Relaxed point defects in ScCoSi (P-62m)

Each is one defect in a periodic cell, named by the atoms that it adds and removes. Nearby atoms may have rearranged, and its site needn't be the most stable one. Unless it was free, the lattice is the bulk crystal's, which may come from another functional.

One Sc vacancy (Co18Sc17Si18), relaxed in PBEsol:
53
Lattice="6.2845 0 -7.4058 -3.1423 5.4425 -7.4058 3.1423 5.4425 7.4058" pbc="T T T"
Si 3.074 5.443 -12.968
Co 2.373 4.146 -11.131
Co 4.612 5.443 -11.146
Co 2.373 6.739 -11.131
Sc 0.494 5.443 -9.361
Sc 4.512 3.112 -9.33
Si 3.18 5.443 -9.322
Sc 4.512 7.773 -9.33
Co 2.404 4.17 -7.494
Co 2.404 6.715 -7.494
Co 5.512 1.29 -7.4
Si 3.171 1.837 -7.405
Si 6.247 3.586 -7.372
Co -1.706 5.443 -7.413
Co 4.595 5.443 -7.373
Si 6.247 7.299 -7.372
Si 3.171 9.048 -7.405
Co 5.512 9.595 -7.4
Si 0.017 3.856 -7.311
Si 0.017 7.029 -7.311
Sc 1.327 2.385 -5.58
Sc 4.362 3.332 -5.553
Si 2.577 5.443 -5.551
Sc 6.838 5.443 -5.557
Sc 4.362 7.553 -5.553
Sc 1.327 8.5 -5.58
Si 0.066 3.851 -3.801
Si 0.066 7.034 -3.801
Si 3.128 1.858 -3.721
Si 6.234 3.621 -3.722
Co 4.591 5.443 -3.721
Si 6.234 7.264 -3.722
Si 3.128 9.027 -3.721
Co 2.403 4.171 -3.613
Co 2.403 6.714 -3.613
Sc 6.71 5.443 -1.867
Sc 1.326 2.32 -1.842
Sc 4.446 3.101 -1.792
Si 3.156 5.443 -1.783
Sc 4.446 7.784 -1.792
Sc 1.326 8.565 -1.842
Sc 0.471 5.443 -1.73
Co 4.642 5.443 0.01
Co 2.397 4.133 0.054
Co 2.397 6.752 0.054
Sc 1.314 2.257 1.873
Si 3.229 5.443 1.852
Sc 6.713 5.443 1.86
Sc 1.314 8.629 1.873
Co 2.396 4.14 3.664
Co 4.619 5.443 3.716
Co 2.396 6.745 3.664
Si 3.107 5.443 5.55

One Co vacancy (Co17Sc18Si18, net moment 0.8 μB), relaxed in PBEsol:
53
Lattice="6.2845 0 -7.4058 -3.1423 5.4425 -7.4058 3.1423 5.4425 7.4058" pbc="T T T"
Si 3.049 5.443 -12.899
Co 4.626 5.443 -11.155
Co 2.387 4.155 -11.057
Co 2.387 6.731 -11.057
Sc 4.485 3.115 -9.255
Sc 4.485 7.77 -9.255
Sc 0.493 5.443 -9.183
Si 3.188 5.443 -9.245
Co 5.531 1.245 -7.403
Co 2.431 4.138 -7.418
Co 4.646 5.443 -7.377
Co 2.431 6.747 -7.418
Co 5.531 9.64 -7.403
Sc 4.466 3.121 -5.55
Sc 0.459 5.443 -5.617
Si 3.126 5.443 -5.568
Sc 6.791 5.443 -5.58
Sc 4.466 7.764 -5.55
Sc 1.357 2.303 -5.514
Sc 1.357 8.582 -5.514
Si 3.151 1.789 -3.677
Si 6.303 3.618 -3.734
Si 0.005 3.653 -3.7
Co 2.4 4.156 -3.703
Co 4.624 5.443 -3.724
Co 2.4 6.729 -3.703
Si 0.005 7.232 -3.7
Si 6.303 7.267 -3.734
Si 3.151 9.096 -3.677
Sc 4.488 3.173 -1.89
Si 3.111 5.443 -1.854
Sc 6.717 5.443 -1.875
Sc 4.488 7.712 -1.89
Sc 1.336 2.299 -1.846
Sc 0.45 5.443 -1.815
Sc 1.336 8.586 -1.846
Si 3.23 1.924 -0.004
Si 0.004 3.598 0.008
Si 6.27 3.632 -0.004
Co 2.406 4.171 0.013
Co 4.614 5.443 -0.024
Co 2.406 6.714 0.013
Si 0.004 7.287 0.008
Si 6.27 7.253 -0.004
Si 3.23 8.961 -0.004
Sc 1.341 2.267 1.838
Sc 1.341 8.618 1.838
Si 3.184 5.443 1.856
Sc 6.697 5.443 1.851
Co 2.394 4.144 3.659
Co 2.394 6.742 3.659
Co 4.628 5.443 3.767
Si 3.07 5.443 5.506

One Si vacancy (Co18Sc18Si17), relaxed in PBEsol:
53
Lattice="6.2845 0 -7.4058 -3.1423 5.4425 -7.4058 3.1423 5.4425 7.4058" pbc="T T T"
Co 2.4 4.157 -10.926
Co 4.627 5.443 -10.926
Co 2.4 6.729 -10.926
Sc 4.486 3.115 -9.189
Sc 0.455 5.443 -9.189
Sc 4.486 7.77 -9.189
Si 3.142 5.443 -9.129
Co 5.543 1.285 -7.589
Co -1.659 5.443 -7.589
Co 5.543 9.601 -7.589
Co 2.386 4.133 -7.362
Co 4.655 5.443 -7.362
Co 2.386 6.753 -7.362
Sc 4.45 3.177 -5.574
Sc 0.526 5.443 -5.574
Sc 4.45 7.708 -5.574
Sc 1.313 2.274 -5.54
Si 3.142 5.443 -5.545
Sc 6.801 5.443 -5.54
Sc 1.313 8.611 -5.54
Si 3.182 1.747 -3.75
Si -0.078 3.629 -3.75
Si 6.323 3.56 -3.75
Co 2.395 4.149 -3.715
Co 4.636 5.443 -3.715
Co 2.395 6.737 -3.715
Si -0.078 7.256 -3.75
Si 6.323 7.325 -3.75
Si 3.182 9.139 -3.75
Sc 1.35 2.338 -1.93
Sc 6.727 5.443 -1.93
Sc 1.35 8.547 -1.93
Sc 4.484 3.118 -1.84
Sc 0.459 5.443 -1.84
Si 3.142 5.443 -1.838
Sc 4.484 7.767 -1.84
Si 3.062 1.86 0.048
Si 0.08 3.581 0.048
Si 6.285 3.721 0.048
Co 2.398 4.153 0.015
Co 4.631 5.443 0.015
Co 2.398 6.732 0.015
Si 6.285 7.164 0.048
Si 0.08 7.304 0.048
Si 3.062 9.025 0.048
Si 3.142 5.443 1.841
Sc 1.023 1.772 1.856
Sc 7.38 5.443 1.856
Sc 1.023 9.113 1.856
Co 2.386 4.133 3.655
Co 4.654 5.443 3.655
Co 2.386 6.752 3.655
Si 3.142 5.443 5.409
